Relaxed structures from a DFT study of interstitial H in amorphous In-Zn oxide (In:Zn = 1:1)

They can include metastable forms and reference structures, such as a clean host or a free molecule. Learned potentials proposed many of the starting structures, and made any amorphous part.

A periodic cell (HIn36O90Zn36, charge -1), relaxed in r2SCAN:
163
Lattice="12.7836 0 0 0 12.7836 0 0 0 12.7836" pbc="T T T"
O 8.162 5.272 0.189
O 5.335 6.922 0.185
O 2.15 3.761 0.263
Zn 8.669 0.751 0.445
In 10.305 5.584 0.351
Zn 0.99 2.257 0.526
In 7.505 7.276 0.463
O 10.732 1.002 0.571
Zn 5.966 2.44 0.572
O 9.675 7.704 0.56
In 4.084 12.569 0.64
Zn 1.544 10.298 0.741
O 12.137 6.342 0.889
O 2.37 6.723 0.911
Zn 5.592 9.78 0.868
O 7.897 2.589 1.029
O 10.833 10.402 1.144
In 11.65 8.37 1.228
Zn 10.687 2.831 1.292
In 1.038 5.142 1.433
In 8.758 10.431 1.508
In 11.948 12.344 1.532
O 5.426 4.029 1.649
O 7.224 9.049 1.635
O 12.514 3.403 1.65
O 4.205 8.798 1.889
O 2.698 11.419 1.893
O 0.782 0.896 2.001
O 5.484 11.585 2.018
O 8.554 12.466 1.975
In 7.707 4.42 2.148
O 3.872 1.308 2.181
O 9.948 4.41 2.231
Zn 5.009 6.882 2.15
O 0.675 9.22 2.161
O 6.983 6.498 2.553
In 2.338 7.869 2.714
In 3.96 3.36 3.005
O 1.983 3.802 3.146
In 2.351 0.241 3.282
O 0.845 6.396 3.284
In 4.214 10.375 3.287
In 5.707 0.474 3.389
In 0.206 2.463 3.491
O 3.745 6.36 3.509
Zn 7.119 8.209 3.54
O 11.121 8.36 3.523
O 11.606 11.753 3.496
Zn 12.339 9.967 3.693
O 8.821 10.278 3.726
In 9.528 12.414 3.752
O 10.895 1.792 3.868
O 5.402 2.387 4.138
O 8.126 4.017 4.166
In 10.201 3.785 4.329
In 11.868 6.638 4.394
O 5.804 9.405 4.39
O 4.046 12.24 4.397
O 2.93 9.142 4.457
O 7.347 12.688 4.534
O 1.304 1.202 4.798
O 12.44 4.145 4.808
In 1.606 5.172 4.824
Zn 9.739 8.933 4.806
Zn 7.177 10.717 4.781
Zn 8.068 5.859 5.118
Zn 6.645 3.321 5.226
O 10.15 5.815 5.182
Zn 4.421 5.996 5.247
O 8.092 7.863 5.311
O 6.174 5.261 5.448
O 3.296 4.386 5.607
O 12.773 9.916 5.642
Zn 1.928 10.163 5.683
Zn 11.027 1.175 5.782
O 9.823 12.413 5.783
Zn 4.646 8.919 5.947
O 0.39 6.628 6.031
Zn 11.29 11.105 6.338
Zn 4.13 12.495 6.342
O 10.414 2.934 6.398
In 7.883 0.095 6.676
O 7.266 2.229 6.715
O 10.234 9.455 6.741
O 7.497 10.756 6.703
O 2.314 11.764 6.655
Zn 12.145 3.81 6.805
H 4.656 10.253 6.843
In 1.335 0.849 6.916
O 4.748 7.177 6.91
Zn 0.383 8.368 6.889
O 12.107 0.08 7.046
O 8.287 4.972 7.118
Zn 9.999 5.971 7.172
O 5.805 12.745 7.213
O 3.484 1.487 7.338
In 8.132 8.893 7.287
O 0.909 2.895 7.49
In 6.264 5.575 7.502
O 2.211 8.954 7.482
In 2.945 3.636 7.559
Zn 5.572 1.875 7.685
In 8.855 3.023 7.842
O 5.069 3.903 7.997
O 2.332 5.626 8.018
O 11.468 5.112 8.142
O 9.183 0.907 8.247
O 9.178 7.34 8.302
Zn 2.335 10.752 8.323
Zn 5.973 11.049 8.261
In 3.267 7.428 8.482
Zn 11.174 0.641 8.638
Zn 10.634 8.696 8.612
O 12.435 8.036 8.726
In 0.486 6.024 8.876
O 6.762 9.262 8.889
O 1.437 0.608 9.14
O 4.059 11.438 9.108
In 3.513 0.795 9.526
O 6.535 5.949 9.503
O 11.456 2.295 9.604
Zn 0.717 2.496 9.632
O 5.407 1.67 9.687
O 8.868 3.979 9.726
Zn 8.498 6.048 9.739
O 2.905 2.988 9.776
O 1.128 10.668 9.821
O 7.235 11.92 9.769
Zn 8.963 0.058 10.018
In 4.944 3.8 10.077
Zn 6.136 7.756 10.055
O 9.819 9.61 10.128
In 11.018 4.292 10.167
O 1.8 7.142 10.246
O 4.268 8.269 10.167
O 0.387 4.469 10.311
O 10.924 12.487 10.461
In 0.675 8.826 10.586
In 7.623 10.105 10.774
Zn 6.468 0.548 10.899
O 10.163 6.126 10.899
In 3.845 10.363 10.884
In 0.969 12.415 10.986
Zn 2.142 4.256 11.213
O 3.847 5.281 11.205
O 7.7 8.006 11.278
Zn 9.931 8.006 11.323
O 8.327 1.304 11.389
Zn 11.258 1.509 11.49
O 3.08 12.379 11.548
O 0.467 1.568 11.597
In 8.272 3.418 11.74
O 6.162 3.67 11.719
In 10.835 10.757 11.716
O 11.844 8.828 11.849
In 3.314 7.272 11.927
O 5.659 10.357 11.862
O 10.43 3.574 12.147
O 2.403 9.314 12.05
O 8.765 11.069 12.253
O 5.632 0.785 12.59
O 0.121 11.442 12.63
Zn 5.096 5.014 12.738

A periodic cell (HIn36O90Zn36, charge -1), relaxed in HSE06:
163
Lattice="12.7836 0 0 0 12.7836 0 0 0 12.7836" pbc="T T T"
O 8.155 5.282 0.187
O 5.335 6.936 0.184
O 2.139 3.767 0.278
In 10.299 5.594 0.338
Zn 8.688 0.782 0.467
Zn 0.984 2.256 0.539
Zn 6 2.455 0.546
In 7.506 7.283 0.464
O 10.745 1.018 0.573
O 9.68 7.695 0.554
In 4.081 12.566 0.65
Zn 1.543 10.297 0.741
O 12.13 6.344 0.871
O 2.372 6.727 0.908
Zn 5.598 9.778 0.879
O 7.913 2.615 1.024
O 10.837 10.387 1.133
In 11.655 8.365 1.209
Zn 10.712 2.856 1.288
In 1.029 5.155 1.418
In 8.775 10.421 1.492
In 11.934 12.349 1.529
O 5.43 4.037 1.616
O 7.241 9.055 1.625
O 12.532 3.416 1.67
O 4.197 8.807 1.892
O 2.69 11.424 1.898
O 0.762 0.891 2.014
O 5.464 11.594 2.033
O 8.595 12.445 1.968
In 7.728 4.438 2.141
O 0.671 9.202 2.149
O 3.838 1.286 2.177
O 9.953 4.432 2.226
Zn 5.004 6.887 2.151
O 6.982 6.507 2.543
In 2.338 7.865 2.712
In 3.96 3.323 2.909
O 2.014 3.787 3.158
In 2.331 0.233 3.281
O 0.845 6.379 3.26
In 4.201 10.372 3.287
In 5.674 0.458 3.414
In 0.22 2.471 3.501
O 3.742 6.392 3.526
Zn 7.136 8.22 3.536
O 11.123 8.348 3.527
O 11.579 11.739 3.475
Zn 12.337 9.956 3.684
O 8.803 10.251 3.723
In 9.506 12.351 3.758
O 10.924 1.839 3.865
O 5.41 2.395 4.07
O 8.137 4.035 4.155
In 10.211 3.8 4.322
In 11.883 6.638 4.381
O 2.908 9.163 4.439
O 5.792 9.4 4.38
O 4.023 12.235 4.4
O 7.324 12.673 4.528
O 1.294 1.183 4.796
O 12.464 4.146 4.814
In 1.613 5.17 4.798
Zn 9.743 8.92 4.812
Zn 7.163 10.704 4.797
Zn 8.07 5.856 5.146
Zn 6.644 3.315 5.189
O 10.174 5.813 5.174
Zn 4.418 5.978 5.257
O 8.093 7.864 5.324
O 6.171 5.248 5.47
O 12.774 9.917 5.636
O 3.257 4.427 5.669
Zn 1.926 10.163 5.697
Zn 11.018 1.189 5.756
O 9.809 12.435 5.767
Zn 4.649 8.908 5.945
O 0.409 6.643 5.986
Zn 11.301 11.122 6.338
O 10.414 2.948 6.398
Zn 4.121 12.458 6.356
In 7.871 0.102 6.661
O 7.248 2.235 6.705
O 10.236 9.48 6.744
O 7.508 10.762 6.709
O 2.294 11.768 6.675
Zn 12.155 3.815 6.808
H 4.627 10.276 6.816
In 1.33 0.85 6.916
O 4.741 7.176 6.923
Zn 0.397 8.352 6.887
O 12.095 0.102 7.039
O 8.29 4.981 7.132
Zn 10.022 5.963 7.166
O 5.805 12.744 7.211
O 3.475 1.49 7.347
In 8.152 8.906 7.294
O 0.909 2.879 7.501
In 6.248 5.555 7.51
O 2.215 8.949 7.496
In 2.922 3.647 7.585
Zn 5.556 1.872 7.687
In 8.845 3.024 7.817
O 5.049 3.905 8.033
O 2.315 5.629 8.079
O 9.162 0.916 8.235
O 11.491 5.115 8.154
O 9.207 7.353 8.275
Zn 2.318 10.748 8.34
Zn 5.993 11.062 8.28
In 3.263 7.425 8.486
Zn 11.155 0.648 8.636
Zn 10.653 8.703 8.608
O 12.452 8.027 8.73
In 0.483 6.028 8.933
O 6.789 9.275 8.889
O 4.048 11.422 9.123
O 1.441 0.587 9.151
In 3.501 0.772 9.502
O 6.571 5.988 9.469
O 11.465 2.288 9.623
Zn 0.719 2.481 9.644
O 5.375 1.646 9.694
O 8.887 3.955 9.708
Zn 8.522 6.029 9.684
O 2.885 2.974 9.788
O 1.101 10.668 9.833
O 7.23 11.919 9.796
Zn 8.945 0.079 10.019
Zn 6.149 7.771 10.047
In 4.904 3.752 10.095
O 9.83 9.601 10.129
In 11.019 4.28 10.168
O 4.265 8.256 10.164
O 0.375 4.468 10.338
O 1.793 7.151 10.28
O 10.896 12.478 10.457
In 0.682 8.832 10.596
In 7.628 10.11 10.784
Zn 6.456 0.55 10.921
O 10.158 6.117 10.883
In 3.862 10.351 10.894
In 1.001 12.402 11.007
Zn 2.142 4.257 11.229
O 3.855 5.271 11.203
O 7.691 8.034 11.299
Zn 9.913 7.997 11.318
O 8.313 1.315 11.402
Zn 11.278 1.472 11.486
O 0.482 1.544 11.608
O 3.091 12.355 11.565
In 8.288 3.427 11.728
O 6.185 3.673 11.681
In 10.835 10.748 11.704
O 11.852 8.837 11.845
In 3.314 7.267 11.927
O 5.66 10.353 11.87
O 2.414 9.318 12.044
O 10.423 3.599 12.15
O 8.781 11.048 12.249
O 5.612 0.795 12.607
O 0.112 11.452 12.636
Zn 5.151 5.036 12.701
